Relaxed structures: SnO on HgI2

In the stack, the two sheets are strained by up to about 3% to share a cell.

The stack (Hg4I8O10Sn10), relaxed in r2SCAN+rVV10:
32
Lattice="8.5628 0 0 0 8.5628 0 0 0 23.863" pbc="T T F"
I 2.137 0 6.961
I 2.139 4.282 6.963
I 6.424 4.282 6.964
I 6.425 8.562 6.961
Hg 4.281 0.003 8.79
Hg 0.001 4.279 8.8
Hg 4.281 4.283 8.793
Hg 0 8.561 8.799
I 0.003 2.146 10.644
I 4.284 2.131 10.625
I 4.276 6.42 10.628
I 8.562 6.427 10.648
Sn 7.16 1.022 14.518
Sn 3.731 2.743 14.531
Sn 0.31 4.449 14.518
Sn 5.454 6.163 14.524
Sn 2.02 7.88 14.513
O 0.311 0.169 15.678
O 2.878 1.028 15.682
O 5.448 1.882 15.681
O 8.016 2.736 15.674
O 2.019 3.598 15.685
O 4.593 4.453 15.688
O 7.165 5.306 15.683
O 1.167 6.165 15.673
O 3.734 7.021 15.676
O 6.304 7.876 15.685
Sn 4.592 0.168 16.84
Sn 1.164 1.881 16.838
Sn 6.303 3.595 16.84
Sn 2.88 5.313 16.84
Sn 8.019 7.019 16.84
